Relaxed structures: Pmc21 ScAlN2(110) [wurtzite (10-10)] on P21/c La2SiO5(100)

3 cells of ScAlN2(110) on 2 of La2SiO5(100), with [1-10] along [001]; the film is strained by +3.4% and +1.4% in the plane and −2.9% along its normal. The learned potential PET-MAD placed the film on the substrate, for up to three pairs of terminations. DFT then relaxed up to 6 Å on each side of the interface, with the rest of the substrate held and the rest of the film rigid, and the same atoms of each slab alone.

The strained slab of Pmc21 ScAlN2(110) [wurtzite (10-10)] alone (42 Al, 84 N and 42 Sc atoms), relaxed in r2SCAN+rVV10:
168
Lattice="7.0117 0 0 0 15.003 0 0 0 30.72" pbc="T T F"
Sc 3.257 1.666 6.523
Sc 3.258 6.668 6.523
Sc 3.257 11.668 6.524
N 6.555 3.536 6.553
N 6.555 8.537 6.553
N 6.555 13.538 6.553
N 3.32 3.625 6.738
N 3.32 8.627 6.738
N 3.32 13.627 6.738
Al 6.67 1.791 6.883
Al 6.67 6.792 6.883
Al 6.67 11.793 6.883
N 5.061 1.04 7.336
Sc 1.359 4.084 7.328
N 5.061 6.041 7.336
Sc 1.359 9.085 7.328
N 5.061 11.042 7.337
Sc 1.359 14.086 7.328
N 1.364 1.255 7.408
Al 5.013 4.137 7.398
N 1.364 6.256 7.408
Al 5.013 9.138 7.399
N 1.364 11.257 7.408
Al 5.013 14.139 7.398
Al 1.389 1.7 9.322
N 1.259 3.577 9.342
N 5.062 3.745 9.349
Al 1.389 6.701 9.322
N 1.259 8.578 9.342
N 5.062 8.746 9.349
Al 1.389 11.702 9.322
N 1.259 13.579 9.343
N 5.062 13.747 9.349
Sc 4.967 1.592 9.353
Sc 4.967 6.593 9.353
Sc 4.967 11.594 9.353
N 6.82 1.081 10.128
N 6.82 6.082 10.128
N 6.82 11.083 10.128
N 3.047 1.261 10.199
Sc 3.091 4.082 10.152
Al 6.729 4.183 10.207
N 3.047 6.262 10.199
Sc 3.091 9.084 10.152
Al 6.729 9.183 10.207
N 3.047 11.263 10.199
Sc 3.091 14.085 10.152
Al 6.729 14.185 10.207
Sc 6.73 1.599 12.108
Al 3.102 1.693 12.092
N 6.78 3.764 12.093
Sc 6.73 6.6 12.108
Al 3.102 6.694 12.092
N 6.78 8.765 12.093
Sc 6.73 11.601 12.108
Al 3.102 11.695 12.092
N 6.78 13.766 12.093
N 3.004 3.588 12.153
N 3.004 8.589 12.153
N 3.004 13.59 12.153
N 1.54 1.071 12.944
N 1.54 6.072 12.944
N 1.54 11.074 12.944
N 4.78 1.28 13.004
Sc 4.827 4.103 12.988
Al 1.436 4.187 13.007
N 4.78 6.281 13.004
Sc 4.827 9.104 12.988
Al 1.436 9.188 13.007
N 4.78 11.282 13.004
Sc 4.827 14.105 12.988
Al 1.436 14.189 13.007
Sc 1.399 1.599 14.919
Al 4.783 1.693 14.903
N 1.449 3.764 14.904
Sc 1.399 6.6 14.919
Al 4.783 6.694 14.903
N 1.449 8.765 14.904
Sc 1.399 11.601 14.919
Al 4.783 11.695 14.903
N 1.449 13.766 14.904
N 4.685 3.588 14.964
N 4.685 8.589 14.964
N 4.685 13.59 14.964
N 3.221 1.071 15.756
N 6.461 1.28 15.815
Sc 6.508 4.103 15.799
Al 3.117 4.187 15.818
N 3.221 6.072 15.756
N 6.461 6.281 15.815
Sc 6.508 9.104 15.799
Al 3.117 9.188 15.818
N 3.221 11.074 15.756
N 6.461 11.282 15.815
Sc 6.508 14.105 15.799
Al 3.117 14.189 15.818
Sc 3.08 1.599 17.73
Al 6.464 1.693 17.714
N 3.13 3.764 17.715
Sc 3.08 6.6 17.73
Al 6.464 6.694 17.714
N 3.13 8.765 17.715
Sc 3.08 11.601 17.73
Al 6.464 11.695 17.714
N 3.13 13.766 17.715
N 6.365 3.588 17.775
N 6.365 8.589 17.775
N 6.365 13.59 17.775
N 4.902 1.071 18.567
N 1.131 1.28 18.626
Sc 1.177 4.103 18.61
Al 4.798 4.187 18.629
N 4.902 6.072 18.567
N 1.131 6.281 18.626
Sc 1.177 9.104 18.61
Al 4.798 9.188 18.629
N 4.902 11.074 18.567
N 1.131 11.282 18.626
Sc 1.177 14.105 18.61
Al 4.798 14.189 18.629
Al 1.171 1.677 20.513
N 4.854 3.762 20.522
Al 1.171 6.678 20.513
N 4.854 8.763 20.522
Al 1.171 11.679 20.513
N 4.854 13.764 20.522
Sc 4.807 1.584 20.559
N 1.081 3.577 20.594
Sc 4.807 6.585 20.559
N 1.081 8.578 20.594
Sc 4.807 11.586 20.559
N 1.081 13.579 20.594
N 6.641 1.071 21.382
N 2.84 1.246 21.38
Sc 2.93 4.093 21.363
Al 6.512 4.197 21.398
N 6.641 6.072 21.382
N 2.84 6.247 21.38
Sc 2.93 9.094 21.363
Al 6.512 9.198 21.398
N 6.641 11.073 21.382
N 2.84 11.248 21.38
Sc 2.93 14.095 21.363
Al 6.512 14.199 21.398
Al 2.893 1.628 23.332
N 6.539 3.765 23.313
Al 2.893 6.629 23.332
N 6.539 8.766 23.313
Al 2.893 11.63 23.332
N 6.539 13.767 23.313
Sc 6.546 1.583 23.395
N 2.837 3.539 23.384
Sc 6.546 6.584 23.395
N 2.837 8.54 23.384
Sc 6.546 11.585 23.395
N 2.837 13.541 23.384
Al 1.233 4.292 23.842
Al 1.233 9.293 23.842
Al 1.233 14.294 23.842
N 4.587 1.127 24.011
N 4.587 6.128 24.011
N 4.587 11.13 24.011
N 1.347 1.034 24.18
Sc 4.643 4.16 24.207
N 1.347 6.035 24.18
Sc 4.643 9.161 24.207
N 1.347 11.036 24.18
Sc 4.643 14.162 24.207
